Relaxed point defects in MgCd3Te4 (P-43m)

Each is one defect in a periodic cell, named by the atoms that it adds and removes. Nearby atoms may have rearranged, and its site needn't be the most stable one. Unless it was free, the lattice is the bulk crystal's, which may come from another functional.

One interstitial H atom (Cd18HMg6Te24, charge -1), loosely relaxed in r2SCAN+rVV10:
49
Lattice="6.4961 -6.4961 6.4961 6.4961 -6.4961 -6.4961 6.4961 12.9922 0" pbc="T T T"
Te 7.935 -5.057 -5.063
Te 11.315 -1.635 -4.859
Te 11.416 4.897 -4.528
Cd 9.638 -6.424 -3.302
Cd 6.584 -3.325 -3.312
Cd 12.943 -3.281 -3.251
Cd 9.66 0.097 -3.322
Cd 6.606 3.18 -3.31
Cd 13.067 3.169 -3.077
Cd 9.697 6.562 -3.084
Te 11.357 -11.277 -1.638
Te 11.349 -4.92 -1.605
Te 1.698 -1.613 -1.638
Te 8.105 -1.595 -1.645
Te 14.493 -1.582 -1.633
Te 4.926 1.661 -1.598
Te 8.141 -8.064 -1.528
Te 4.934 -4.825 -1.544
Te 11.352 1.552 -1.54
Te 8.061 4.875 -1.535
Cd 16.757 -2.733 -0.373
Cd 9.758 -3.213 -0.022
Mg 6.501 0.008 -0.021
Cd 9.769 3.275 0.035
Cd 9.819 -9.665 0.062
Mg 13.072 -6.384 0.062
Cd 3.277 -3.2 0.051
Mg 12.983 -0.012 0.063
Cd 3.172 3.175 0.059
Mg 6.462 6.466 0.073
Mg 12.981 6.505 0.054
Te 14.786 -4.689 1.43
Te 11.482 -8.043 1.649
Te 8.122 -4.853 1.62
Te 4.897 -1.537 1.643
Te 8.104 1.602 1.616
Te 14.665 1.602 1.596
Te 8.094 8.127 1.609
Te 11.391 -1.635 1.652
Te 11.396 4.893 1.667
Cd 9.799 -6.448 3.257
Cd 6.523 -3.191 3.251
Cd 9.726 -0.024 3.264
Cd 13.051 3.218 3.27
Cd 9.72 6.519 3.297
Te 8.101 -1.587 4.944
Te 11.444 1.52 4.863
H 11.455 4.993 5.164
Mg 12.562 6.086 6.213

One interstitial H atom (Cd18HMg6Te24, atomic moments summing to 0.5 μB), relaxed in r2SCAN+rVV10:
49
Lattice="6.4961 -6.4961 6.4961 6.4961 -6.4961 -6.4961 6.4961 12.9922 0" pbc="T T T"
Te 8.068 -4.935 -4.967
Te 11.424 4.926 -4.654
Cd 9.72 -6.47 -3.28
Cd 6.546 -3.259 -3.289
Cd 9.729 0.056 -3.308
Cd 13.078 3.178 -3.141
Cd 9.678 6.59 -3.148
Te 8.136 -8.073 -1.572
Te 11.368 -4.891 -1.611
Te 4.926 -4.841 -1.587
Te 8.114 -1.573 -1.649
Te 14.542 -1.577 -1.646
Te 4.926 1.628 -1.635
Te 11.373 1.587 -1.58
Te 8.094 4.886 -1.577
Cd 16.421 -3.058 -0.133
Cd 9.817 -9.695 0.011
Mg 6.498 -6.48 0.023
Mg 13.043 -6.422 0.007
Cd 3.269 -3.199 0.001
Cd 9.749 -3.207 -0.031
Mg 6.502 0.005 -0.02
Mg 12.993 0.004 0.026
Cd 3.249 3.226 -0.019
Cd 9.763 3.263 0.021
Mg 6.479 6.485 0.019
Te 14.718 -4.758 1.498
Te 11.446 -8.053 1.613
Te 8.119 -4.855 1.596
Te 4.908 -1.583 1.618
Te 11.391 -1.608 1.616
Te 8.104 1.608 1.6
Te 14.633 1.635 1.577
Te 4.869 4.878 1.605
Te 11.394 4.902 1.628
Te 8.105 8.127 1.573
Cd 9.761 -6.466 3.233
Cd 13.051 -3.254 3.203
Cd 9.721 -0.019 3.24
Cd 6.471 3.224 3.234
Cd 13.015 3.237 3.241
Cd 9.717 6.516 3.235
Cd 6.507 -3.242 3.254
Te 8.124 -8.092 4.864
Te 4.88 -4.88 4.873
Te 8.095 -1.6 4.905
Te 11.413 1.565 4.851
H 11.323 4.851 5.74
Mg 12.888 6.391 6.455

One interstitial H atom (Cd36HMg12Te48, charge +1), loosely relaxed in r2SCAN+rVV10:
97
Lattice="6.4961 12.9922 6.4961 6.4961 6.4961 -12.9922 -6.4961 12.9922 -6.4961" pbc="T T T"
Te 1.588 17.857 -14.572
Cd 3.212 9.759 -12.966
Mg 0.008 12.989 -12.988
Cd 3.268 16.232 -12.967
Cd -3.236 16.251 -12.994
Mg 0.009 19.497 -12.968
Cd 3.253 22.74 -12.961
Te 4.871 11.419 -11.4
Te 1.605 14.6 -11.389
Te -1.605 17.887 -11.382
Te 4.897 17.889 -11.38
Te 1.609 21.099 -11.375
Te 4.897 24.387 -11.377
Cd -3.225 13.03 -9.787
Cd 0.022 16.259 -9.754
Cd 3.207 6.533 -9.722
Cd 0 9.755 -9.735
Cd 3.239 13.022 -9.726
Cd 6.501 16.252 -9.735
Cd 3.26 19.496 -9.739
Cd 6.496 22.739 -9.738
Cd 3.249 25.982 -9.736
Cd 6.519 29.179 -9.722
Cd 6.378 9.895 -9.609
Te 4.881 8.096 -8.079
Te 1.612 11.39 -8.103
Te 8.135 11.438 -8.061
Te -1.581 14.593 -8.114
Te 4.9 14.607 -8.098
Te 1.618 17.885 -8.104
Te 8.121 17.888 -8.1
Te 4.901 21.095 -8.098
Te 1.61 24.378 -8.098
Te 8.105 24.383 -8.104
Te 4.89 27.58 -8.087
Cd -3.11 16.394 -6.617
Mg 0.006 6.492 -6.49
Cd 3.241 9.762 -6.477
Mg 0.027 13.002 -6.491
Mg 6.484 13.013 -6.469
Cd 3.256 16.25 -6.496
Cd 9.713 16.214 -6.481
Mg 0.03 19.508 -6.51
Mg 6.493 19.476 -6.502
Cd 3.263 22.746 -6.505
H -5.673 14.055 -5.679
Te 1.606 8.104 -4.894
Te -1.575 11.361 -4.911
Te 4.89 11.389 -4.881
Te 1.621 14.603 -4.889
Te 8.092 14.597 -4.865
Te -1.561 17.934 -4.858
Te 4.896 17.882 -4.889
Te 1.635 21.093 -4.903
Te 8.081 21.096 -4.892
Te 4.9 24.381 -4.89
Te 11.351 17.845 -4.818
Te -4.634 14.878 -4.638
Cd 0.03 3.264 -3.288
Cd 3.268 6.528 -3.259
Cd 0.017 22.71 -3.281
Cd -3.235 6.496 -3.236
Cd 0.027 9.735 -3.23
Cd 6.498 9.754 -3.242
Cd 3.256 13 -3.238
Cd 0.033 16.243 -3.244
Cd 6.489 16.249 -3.235
Cd 3.258 19.486 -3.249
Cd -3.14 12.848 -3.143
Te 1.594 4.924 -1.628
Te -1.6 8.107 -1.602
Te 4.898 8.111 -1.597
Te 1.615 11.393 -1.601
Te -1.592 14.617 -1.593
Te 4.896 14.599 -1.596
Te 1.617 17.891 -1.602
Te 8.104 17.883 -1.598
Te -1.588 21.119 -1.59
Te 4.909 21.083 -1.609
Te 1.68 24.341 -1.644
Mg 0.011 6.523 0.01
Cd 3.26 9.756 0.003
Mg 0.011 12.987 0.008
Mg 6.492 12.98 -0.005
Cd 3.256 16.244 -0.002
Mg -0.001 19.48 -0.003
Cd 3.273 22.683 0.021
Te 1.611 8.122 1.609
Te 4.895 11.392 1.623
Te 1.6 14.613 1.597
Te 8.102 14.6 1.582
Te 4.89 17.888 1.607
Te 1.61 21.073 1.607
Cd 3.227 13.008 3.224
Cd 3.257 6.543 3.255
Te 4.874 14.647 4.869
Mg 6.125 12.584 6.123

One interstitial Li atom (Cd36LiMg12Te48, charge +1), relaxed in r2SCAN+rVV10:
97
Lattice="6.4961 12.9922 6.4961 6.4961 6.4961 -12.9922 -6.4961 12.9922 -6.4961" pbc="T T T"
Te 1.59 17.873 -14.593
Cd 3.247 16.232 -12.99
Mg -0.013 19.477 -12.988
Cd 3.245 22.74 -12.894
Te 4.872 11.399 -11.41
Te 1.598 14.597 -11.396
Te -1.615 17.877 -11.386
Te 4.872 17.897 -11.396
Te 1.587 21.081 -11.382
Te 4.898 24.393 -11.377
Cd 6.383 9.746 -9.752
Cd 0.003 16.244 -9.757
Cd 3.236 13.001 -9.747
Cd 6.489 16.264 -9.747
Cd 3.245 19.49 -9.728
Cd 6.498 22.732 -9.737
Cd 3.238 25.994 -9.734
Cd 6.482 29.22 -9.75
Te 4.877 8.085 -8.096
Te 1.61 11.38 -8.114
Te 8.116 11.371 -8.129
Te -1.594 14.581 -8.117
Te 4.9 14.593 -8.118
Te 1.599 17.87 -8.096
Te 8.102 17.889 -8.107
Te 4.89 21.094 -8.101
Te 1.605 24.377 -8.104
Te 8.099 24.383 -8.11
Te 4.888 27.589 -8.099
Cd -3.249 16.24 -6.605
Cd 3.237 9.745 -6.495
Mg 0.009 12.981 -6.511
Mg 6.487 13.001 -6.49
Cd 3.266 16.243 -6.503
Cd 9.74 16.259 -6.494
Mg 0.009 19.498 -6.507
Mg 6.493 19.487 -6.5
Cd 3.243 22.733 -6.5
Cd 9.724 22.729 -6.51
Mg 6.489 25.978 -6.501
Te 1.6 8.098 -4.898
Te -1.596 11.375 -4.911
Te 4.899 11.372 -4.9
Te -4.879 14.613 -4.881
Te 1.615 14.585 -4.912
Te 8.108 14.595 -4.905
Te -1.625 17.866 -4.875
Te 4.892 17.881 -4.893
Te 11.391 17.893 -4.883
Te 1.595 21.091 -4.886
Te 8.096 21.092 -4.897
Te 4.887 24.371 -4.897
Cd 3.248 6.503 -3.26
Cd 0.006 9.735 -3.251
Cd -3.25 12.886 -3.256
Cd 3.268 12.993 -3.253
Li -3.243 16.231 -3.251
Cd 6.495 16.236 -3.255
Cd 3.261 19.497 -3.26
Cd 9.723 19.482 -3.256
Cd 6.494 22.734 -3.258
Cd 0.005 22.755 -3.254
Cd 3.243 25.978 -3.27
Cd 6.492 9.746 -3.233
Cd 0.108 16.243 -3.249
Te 1.588 4.901 -1.622
Te -1.612 8.108 -1.615
Te 4.878 8.097 -1.598
Te 1.601 11.4 -1.627
Te -1.621 14.613 -1.625
Te 4.894 14.597 -1.608
Te 1.621 17.898 -1.597
Te 8.098 17.874 -1.612
Te -1.592 21.108 -1.595
Te 4.897 21.093 -1.611
Te 1.615 24.389 -1.603
Mg -0.013 6.503 -0.016
Cd 3.25 9.769 -0.01
Mg 0.011 12.982 0.008
Mg 6.496 12.991 -0.005
Cd 3.261 16.235 0.004
Cd 9.736 16.237 -0.004
Mg 0.005 19.494 0.004
Mg 6.494 19.48 -0.008
Cd 3.244 22.722 -0.016
Te 1.585 8.121 1.58
Te 4.888 11.393 1.604
Te 1.599 14.604 1.597
Te 8.097 14.596 1.599
Te 4.887 17.888 1.605
Te 1.603 21.099 1.602
Cd 3.243 6.611 3.24
Cd 3.247 12.995 3.245
Cd 6.486 16.233 3.23
Cd 3.243 19.49 3.242
Te 4.893 14.605 4.892
Mg 6.481 12.98 6.479

One interstitial Na atom (Cd18Mg6NaTe24, charge -1), relaxed in r2SCAN+rVV10:
49
Lattice="6.4961 -6.4961 6.4961 6.4961 -6.4961 -6.4961 6.4961 12.9922 0" pbc="T T T"
Te 8.189 -4.93 -4.917
Te 11.473 4.875 -4.81
Cd 9.736 -0.095 -3.41
Cd 6.489 -3.351 -3.348
Cd 12.95 3.118 -3.217
Cd 6.445 3.216 -3.214
Cd 9.739 6.449 -3.24
Cd 9.49 -6.735 -2.925
Cd 13.376 -2.81 -2.695
Te 8.147 -1.734 -1.755
Te 11.333 -4.896 -1.718
Te 11.277 1.494 -1.641
Te 8.061 4.883 -1.618
Te 11.368 8.098 -1.608
Te 4.859 1.613 -1.523
Te 14.361 4.614 -1.331
Te 15.107 -1.029 -1.048
Mg 6.653 -0.122 -0.154
Mg 12.867 -6.448 -0.056
Cd 9.757 -3.305 -0.054
Cd 3.039 3.509 -0.144
Mg 12.952 -12.927 0.014
Cd 3.237 -3.192 -0.048
Cd 9.672 3.188 -0.046
Mg 6.43 6.477 -0.021
Cd 16.28 -3.284 0.103
Mg 12.918 0.089 0.107
Cd 16.262 3.116 0.095
Mg 12.909 6.495 0.069
Te 4.821 -1.483 1.532
Te 8.086 8.114 1.54
Te 11.367 -8.105 1.617
Te 8.091 -4.882 1.6
Te 14.521 -4.907 1.59
Te 11.347 -1.647 1.607
Te 7.977 1.644 1.55
Te 4.943 4.786 1.579
Te 11.289 4.854 1.606
Te 14.542 1.644 1.769
Na 4.889 1.752 1.798
Cd 6.453 -3.139 3.101
Cd 9.711 0.103 3.1
Cd 9.781 6.596 3.196
Cd 9.754 -6.463 3.267
Cd 12.945 3.329 3.318
Te 7.953 -1.407 4.698
Te 4.967 -4.771 4.831
Te 8.064 -8.02 4.906
Te 11.328 1.614 4.879

One interstitial Na atom (Cd36Mg12NaTe48, charge +1), relaxed in r2SCAN+rVV10:
97
Lattice="6.4961 12.9922 6.4961 6.4961 6.4961 -12.9922 -6.4961 12.9922 -6.4961" pbc="T T T"
Cd 3.103 19.35 -16.116
Te 1.518 17.789 -14.515
Mg 6.472 13.031 -12.999
Cd 3.271 16.206 -12.95
Mg -0.027 19.495 -12.951
Cd 3.259 22.729 -13.001
Mg 6.484 26.018 -12.967
Te 4.914 11.361 -11.427
Te 1.594 14.576 -11.384
Te -1.622 17.86 -11.376
Te 4.903 17.888 -11.398
Te 1.618 21.093 -11.397
Te 4.899 24.366 -11.401
Cd 6.504 9.735 -9.764
Cd 3.308 13.003 -9.796
Cd 6.51 16.235 -9.759
Cd 3.262 19.492 -9.75
Cd 0.008 22.741 -9.755
Cd 6.502 22.728 -9.751
Cd 3.243 25.971 -9.765
Cd 6.446 29.195 -9.768
Cd 0.011 16.238 -9.743
Te 1.707 11.297 -8.212
Te 4.92 8.068 -8.136
Te 8.131 11.362 -8.141
Te -1.597 14.585 -8.071
Te 4.913 14.583 -8.114
Te 1.623 17.871 -8.12
Te 8.114 17.87 -8.123
Te 4.9 21.091 -8.106
Te 1.612 24.371 -8.115
Te 8.108 24.373 -8.118
Te 4.876 27.564 -8.104
Cd -3.373 16.375 -6.662
Mg 0.138 12.848 -6.642
Cd 3.309 9.709 -6.507
Mg 6.535 12.963 -6.536
Cd 3.263 16.224 -6.523
Cd 9.753 16.23 -6.52
Mg 0.018 19.475 -6.524
Mg 6.498 19.461 -6.523
Cd 3.252 22.733 -6.511
Cd 9.742 22.724 -6.523
Mg 6.499 25.967 -6.513
Te 1.594 8.126 -4.929
Te -1.609 11.433 -4.908
Te 4.908 11.389 -4.917
Te -4.85 14.59 -4.919
Te 1.569 14.59 -4.915
Te 8.113 14.583 -4.923
Te -1.596 17.841 -4.914
Te 4.892 17.861 -4.906
Te 11.392 17.879 -4.913
Te 1.602 21.086 -4.913
Te 8.112 21.063 -4.93
Te 4.89 24.379 -4.9
Na -1.654 14.646 -4.84
Cd 3.265 6.552 -3.298
Cd 0.006 9.763 -3.265
Cd 3.261 12.985 -3.277
Cd 6.513 16.22 -3.277
Cd -3.237 19.492 -3.274
Cd 3.3 19.532 -3.294
Cd 9.741 19.472 -3.268
Cd 0.002 22.734 -3.275
Cd 6.496 22.698 -3.315
Cd 3.249 25.977 -3.259
Cd 0.155 16.379 -3.129
Te 1.52 4.978 -1.716
Te -1.596 14.589 -1.659
Te -1.611 8.124 -1.635
Te 4.904 8.097 -1.616
Te 1.621 11.386 -1.632
Te 4.9 14.586 -1.634
Te 8.106 17.868 -1.63
Te -1.593 21.084 -1.632
Te 4.914 21.112 -1.607
Te 1.608 24.371 -1.629
Te 1.71 17.976 -1.533
Cd 3.259 9.749 -0.02
Mg 0.015 12.978 -0.024
Mg 6.502 12.98 -0.019
Cd 3.293 16.202 0.018
Cd 9.738 16.233 -0.017
Mg 6.511 19.478 -0.029
Cd 3.246 22.744 -0.025
Mg 0.007 25.967 -0.024
Te 1.618 8.1 1.581
Te 4.893 11.386 1.588
Te 1.602 14.59 1.587
Te 8.107 14.586 1.593
Te 4.894 17.902 1.59
Te 1.623 21.115 1.605
Cd 3.249 12.984 3.23
Cd 6.461 16.206 3.197
Cd 3.246 19.486 3.242
Te 4.896 14.584 4.878

One interstitial Al atom (AlCd18Mg6Te24, charge -1), relaxed in r2SCAN+rVV10:
49
Lattice="6.4961 -6.4961 6.4961 6.4961 -6.4961 -6.4961 6.4961 12.9922 0" pbc="T T T"
Te 8.058 -4.784 -5.336
Te 11.439 4.897 -4.995
Te 8.286 1.627 -4.801
Cd 6.658 -3.34 -3.327
Cd 13.055 3.298 -3.33
Cd 9.809 6.379 -3.261
Cd 9.926 -0.007 -3.228
Cd 9.739 -6.527 -2.045
Te 14.381 -1.777 -1.787
Te 4.999 -4.979 -1.717
Te 8.188 -1.615 -1.714
Te 4.905 1.68 -1.68
Te 11.528 1.621 -1.621
Te 8.126 4.867 -1.626
Te 14.317 4.624 -1.162
Te 11.756 -4.499 -1.11
Cd 3.253 3.526 -0.253
Cd 9.693 9.609 -0.262
Cd 16.121 -3.116 -0.091
Mg 13.1 -0.084 -0.059
Mg 6.619 0.09 -0.126
Cd 9.876 3.296 -0.082
Mg 6.552 6.545 -0.06
Cd 9.72 -3.091 0.12
Mg 13.095 -6.45 0.172
Cd 16.294 3.119 0.157
Mg 12.897 6.55 0.174
Te 4.969 -1.736 1.15
Te 8.239 1.658 1.48
Te 4.942 4.948 1.493
Te 11.449 -8.143 1.644
Te 8.155 8.131 1.557
Te 8.088 -4.812 1.651
Te 11.41 -1.462 1.688
Te 14.613 1.487 1.679
Te 11.278 4.957 1.708
Al 3.846 0.557 2.088
Cd 5.657 2.356 2.484
Cd 13.024 -3.238 3.146
Cd 12.955 3.228 3.149
Cd 9.796 -6.456 3.198
Cd 6.392 -3.118 3.172
Cd 9.789 0.176 3.258
Cd 9.546 6.446 3.383
Te 7.978 -1.404 4.739
Te 14.595 4.886 4.747
Te 11.297 8.172 4.77
Te 11.408 1.709 4.94
Mg 12.914 6.49 6.267

One interstitial Al atom (AlCd18Mg6Te24, atomic moments summing to 0.5 μB), loosely relaxed in r2SCAN+rVV10:
49
Lattice="6.4961 -6.4961 6.4961 6.4961 -6.4961 -6.4961 6.4961 12.9922 0" pbc="T T T"
Mg 13.024 6.454 -6.458
Te 11.417 4.863 -4.854
Te 8.012 -4.937 -4.758
Te 11.417 -1.514 -4.756
Cd 9.706 -6.613 -3.163
Cd 13 3.207 -3.227
Cd 9.746 6.455 -3.237
Cd 6.461 -3.23 -3.143
Cd 13.103 -3.198 -3.15
Cd 9.688 0.018 -3.146
Te 4.942 1.551 -1.823
Te 11.351 -4.857 -1.59
Te 1.633 -1.601 -1.609
Te 11.391 1.607 -1.569
Te 8.096 4.856 -1.611
Te 11.356 8.063 -1.578
Te 8.029 -1.555 -1.511
Te 14.686 -1.585 -1.517
Te 14.585 4.801 -1.526
Cd 3.081 3.414 -0.331
Mg 12.96 -6.473 0.001
Cd 16.34 -3.282 0.008
Cd 9.714 -3.212 0.012
Mg 13.007 0.012 0.011
Cd 16.276 3.153 0.011
Cd 9.792 3.296 0.002
Mg 6.535 6.452 0.04
Mg 12.987 6.48 0.003
Cd 9.704 9.697 -0.004
Mg 6.411 0.093 0.091
Al 4.521 1.984 1.407
Te 14.67 -4.937 1.546
Te 11.428 -8.177 1.562
Te 8.114 -4.918 1.579
Te 4.841 -1.679 1.606
Te 11.418 -1.616 1.585
Te 14.613 1.58 1.637
Te 8.173 1.671 1.617
Te 11.418 4.89 1.642
Te 8.113 8.074 1.638
Cd 9.76 -6.582 3.149
Cd 13.079 -3.275 3.146
Cd 6.465 -3.324 3.187
Cd 9.843 0.057 3.189
Cd 13.029 3.245 3.264
Cd 9.773 6.491 3.262
Te 7.963 -1.446 4.682
Te 4.945 -4.94 4.905
Te 11.462 1.574 4.908

One interstitial Al atom (AlCd36Mg12Te48, charge +3), relaxed in r2SCAN+rVV10:
97
Lattice="6.4961 12.9922 6.4961 6.4961 6.4961 -12.9922 -6.4961 12.9922 -6.4961" pbc="T T T"
Cd 3.236 19.487 -15.969
Te 4.854 14.605 -14.6
Te 1.558 17.825 -14.531
Te 4.931 21.13 -14.544
Te 4.896 27.615 -14.514
Mg 6.493 25.936 -12.971
Cd 3.25 16.222 -12.933
Mg -0.012 19.479 -12.943
Mg 6.474 19.475 -12.932
Cd 3.248 22.706 -12.911
Te 4.896 11.391 -11.441
Te 1.604 14.534 -11.364
Te -1.682 17.896 -11.368
Te 4.867 17.872 -11.351
Te 1.593 21.066 -11.352
Te 8.088 21.096 -11.374
Te 4.879 24.375 -11.358
Te 8.048 27.549 -11.323
Cd 0.234 16.484 -9.962
Cd 0.05 9.721 -9.733
Cd 3.311 12.986 -9.721
Cd 9.748 13.065 -9.712
Cd 6.5 16.25 -9.732
Cd 3.246 19.488 -9.701
Cd 9.689 19.513 -9.701
Cd 0.011 22.736 -9.729
Cd 6.484 22.727 -9.734
Cd 9.735 25.941 -9.728
Cd 3.236 25.988 -9.741
Cd 6.449 29.217 -9.711
Cd 6.335 9.932 -9.576
Te 4.91 8.056 -8.116
Te 1.653 11.366 -8.118
Te 8.174 11.371 -8.092
Te 4.936 14.578 -8.093
Te 8.079 17.89 -8.085
Te 4.893 21.087 -8.089
Te 11.371 21.107 -8.099
Te 1.606 24.381 -8.101
Te 8.092 24.366 -8.092
Te 4.875 27.567 -8.079
Te -1.696 14.537 -8.002
Te 1.626 17.868 -8.026
Cd 3.319 9.758 -6.512
Al -3.245 12.998 -6.49
Mg 0.165 12.987 -6.484
Mg 6.528 12.963 -6.493
Cd 3.315 16.2 -6.478
Cd 9.679 16.262 -6.466
Cd -3.224 16.525 -6.468
Mg 0.016 19.528 -6.483
Mg 6.473 19.481 -6.48
Mg 12.841 19.479 -6.469
Cd 9.712 22.724 -6.499
Cd 3.253 22.751 -6.536
Mg 6.482 25.963 -6.507
Te 1.618 8.118 -4.949
Te 4.919 11.378 -4.885
Te -1.696 11.46 -4.936
Te -4.787 14.538 -4.945
Te 1.635 14.614 -4.86
Te 8.092 14.583 -4.882
Te 4.893 17.873 -4.873
Te 11.355 17.856 -4.853
Te 1.666 21.098 -4.876
Te 8.101 21.081 -4.894
Te 4.931 24.325 -4.894
Te -1.544 17.949 -4.807
Cd -0.244 22.525 -3.476
Cd 3.251 25.996 -3.485
Cd 3.306 13.003 -3.259
Cd 3.247 6.584 -3.214
Cd 0.045 16.242 -3.214
Cd 6.495 16.223 -3.245
Cd 3.254 19.441 -3.221
Cd 9.707 19.48 -3.246
Cd 0.184 9.589 -3.087
Te 1.573 4.943 -1.637
Te 4.894 8.138 -1.569
Te 1.6 11.451 -1.613
Te 4.901 14.596 -1.59
Te 1.624 17.874 -1.569
Te 8.095 17.872 -1.606
Te 4.934 21.057 -1.624
Te 1.702 24.448 -1.509
Mg 0.02 6.551 0.006
Cd 3.228 9.79 -0.003
Mg 6.506 12.982 -0.017
Cd 3.252 16.203 0.017
Cd 9.73 16.226 -0.027
Mg 6.497 19.445 0.01
Cd 3.24 22.481 0.024
Te 1.619 8.132 1.612
Te 4.856 11.454 1.615
Te 8.044 14.644 1.594
Te 4.871 17.88 1.61
Cd 6.449 16.264 3.264

One interstitial Al atom (AlCd36Mg12Te48, charge +1), relaxed in r2SCAN+rVV10:
97
Lattice="6.4961 12.9922 6.4961 6.4961 6.4961 -12.9922 -6.4961 12.9922 -6.4961" pbc="T T T"
Cd 3.117 19.323 -16.116
Te 4.859 14.628 -14.614
Te 1.497 17.805 -14.503
Mg 6.445 13.047 -12.98
Mg -0.049 19.524 -12.958
Mg 6.475 19.51 -13.003
Cd 3.207 22.784 -12.985
Mg 6.453 26.03 -12.973
Cd 3.253 16.218 -12.938
Te 4.883 11.395 -11.395
Te 1.582 14.587 -11.376
Te -1.643 17.894 -11.384
Te 4.874 17.913 -11.392
Te 1.594 21.114 -11.396
Te 8.074 21.114 -11.4
Te 4.872 24.392 -11.391
Te 8.078 27.615 -11.382
Cd 9.707 13.048 -9.755
Cd 0.002 16.274 -9.769
Cd 6.495 16.273 -9.754
Cd 9.728 19.511 -9.755
Cd 3.22 25.995 -9.753
Cd 6.428 29.213 -9.759
Cd 6.482 9.776 -9.739
Cd 3.259 13.009 -9.748
Cd 3.234 19.517 -9.744
Cd 6.479 22.755 -9.745
Cd 9.715 26 -9.747
Te 4.891 8.114 -8.121
Te 1.613 11.397 -8.123
Te 8.087 11.421 -8.121
Te -1.637 14.622 -8.138
Te 4.889 14.625 -8.118
Te 1.583 17.91 -8.112
Te 8.095 17.908 -8.11
Te 4.879 21.112 -8.106
Te 11.377 21.108 -8.104
Te 1.589 24.388 -8.111
Te 8.088 24.393 -8.108
Te 4.858 27.583 -8.095
Cd -3.376 16.39 -6.687
Cd 3.263 9.768 -6.517
Mg 0.028 12.986 -6.526
Mg 6.49 13.026 -6.506
Cd 3.277 16.301 -6.536
Cd 9.736 16.266 -6.508
Mg -0.028 19.512 -6.517
Mg 6.495 19.515 -6.509
Cd 3.227 22.746 -6.507
Cd 9.731 22.754 -6.508
Mg 6.477 25.985 -6.503
Te 1.585 8.145 -4.937
Te -1.655 11.377 -4.902
Te 4.893 11.406 -4.91
Te -4.866 14.618 -4.893
Te 1.637 14.649 -4.904
Te 8.097 14.622 -4.904
Te -1.639 17.878 -4.893
Te 4.894 17.915 -4.898
Te 11.381 17.909 -4.9
Te 1.569 21.109 -4.908
Te 8.099 21.114 -4.901
Te 4.873 24.383 -4.899
Al -1.725 14.683 -4.826
Cd 3.246 6.573 -3.295
Cd -0.013 9.741 -3.261
Cd 6.483 9.76 -3.253
Cd 3.28 13.016 -3.262
Cd 6.497 16.264 -3.263
Cd 9.732 19.507 -3.26
Cd 3.268 19.554 -3.29
Cd -0.04 22.764 -3.282
Cd 6.494 22.756 -3.27
Cd 3.212 25.98 -3.287
Cd 0.15 16.368 -3.155
Te 1.494 5.005 -1.711
Te 1.565 11.442 -1.66
Te 4.862 8.135 -1.607
Te -1.643 14.631 -1.641
Te 4.89 14.628 -1.615
Te 8.097 17.904 -1.62
Te -1.62 21.115 -1.623
Te 4.893 21.128 -1.615
Te 1.578 24.391 -1.631
Te 1.674 17.992 -1.539
Cd 3.197 9.811 -0.047
Mg 6.48 13.001 -0.017
Cd 3.26 16.236 0.02
Cd 9.72 16.254 -0.012
Mg 6.487 19.503 -0.024
Cd 3.196 22.725 -0.043
Te 1.59 8.141 1.575
Te 4.856 11.415 1.579
Te 8.076 14.613 1.589
Te 4.869 17.926 1.591
Cd 6.438 16.233 3.199
Mg 6.488 12.999 6.477

One interstitial Al atom (AlCd36Mg12Te48, charge +2, atomic moments summing to 0.5 μB), relaxed in r2SCAN+rVV10:
97
Lattice="6.4961 12.9922 6.4961 6.4961 6.4961 -12.9922 -6.4961 12.9922 -6.4961" pbc="T T T"
Cd 3.252 19.492 -16.063
Te 1.578 17.844 -14.578
Te 4.887 27.591 -14.577
Cd 3.265 16.238 -12.97
Mg 0.004 19.495 -12.981
Mg 6.504 19.481 -12.981
Cd 3.243 22.746 -12.968
Te 4.893 11.385 -11.43
Te 1.612 14.568 -11.397
Te -1.635 17.889 -11.405
Te 4.891 17.883 -11.39
Te 1.605 21.09 -11.392
Te 4.888 24.38 -11.385
Te 8.065 27.561 -11.367
Cd 0.119 16.359 -9.864
Cd 3.291 12.997 -9.756
Cd 9.728 13.025 -9.753
Cd 6.499 16.241 -9.758
Cd 3.265 19.505 -9.76
Cd 9.708 19.488 -9.763
Cd 6.494 22.732 -9.759
Cd 3.236 25.984 -9.76
Cd 6.425 9.822 -9.689
Cd 6.466 29.222 -9.743
Te 4.906 8.075 -8.125
Te 1.647 11.365 -8.141
Te 8.128 11.384 -8.116
Te -1.616 14.589 -8.11
Te 4.911 14.592 -8.117
Te 1.628 17.89 -8.095
Te 8.1 17.877 -8.121
Te 4.906 21.087 -8.115
Te 1.605 24.375 -8.122
Te 8.102 24.372 -8.123
Te 4.885 27.576 -8.111
Cd 3.249 22.728 -6.555
Cd 3.293 9.745 -6.515
Al -3.245 12.994 -6.544
Mg 0.16 12.998 -6.514
Mg 6.499 12.981 -6.512
Cd 3.293 16.243 -6.515
Cd 9.701 16.234 -6.502
Cd -3.24 16.44 -6.516
Mg 0.008 19.51 -6.525
Mg 6.502 19.479 -6.518
Mg 12.844 19.472 -6.516
Cd 9.726 22.737 -6.513
Mg 6.507 25.982 -6.534
Te 1.609 8.113 -4.943
Te -1.627 11.401 -4.93
Te 4.901 11.383 -4.906
Te -4.867 14.579 -4.931
Te 1.641 14.623 -4.887
Te 8.09 14.584 -4.905
Te -1.57 17.922 -4.867
Te 4.908 17.882 -4.905
Te 11.355 17.858 -4.885
Te 1.636 21.092 -4.911
Te 8.108 21.084 -4.918
Te 4.926 24.339 -4.939
Cd 3.256 25.988 -3.464
Cd -0.121 22.624 -3.377
Cd 3.253 6.542 -3.27
Cd 6.501 9.747 -3.264
Cd 3.284 12.995 -3.261
Cd 6.497 16.229 -3.268
Cd 3.252 19.456 -3.276
Cd 9.722 19.49 -3.259
Cd 6.531 22.725 -3.276
Cd 0.085 9.673 -3.193
Cd 0.032 16.252 -3.249
Te 1.573 4.925 -1.667
Te 4.93 21.061 -1.656
Te -1.627 8.111 -1.627
Te 4.892 8.113 -1.619
Te 1.61 11.415 -1.628
Te -1.571 14.634 -1.586
Te 4.895 14.604 -1.616
Te 1.619 17.888 -1.612
Te 8.1 17.874 -1.631
Te 1.63 24.384 -1.618
Mg -0.005 6.52 -0.019
Cd 3.239 9.743 -0.025
Mg 6.49 12.98 -0.043
Cd 3.25 16.232 -0.014
Cd 9.75 16.245 -0.046
Mg -0.009 19.456 -0.012
Mg 6.508 19.46 -0.016
Cd 3.244 22.537 -0.021
Te 1.603 8.11 1.58
Te 4.874 11.413 1.583
Te 1.602 14.606 1.587
Te 8.067 14.629 1.554
Te 4.883 17.888 1.582
Cd 6.467 16.246 3.219
Cd 3.252 19.463 3.24
Te 4.866 14.609 4.855
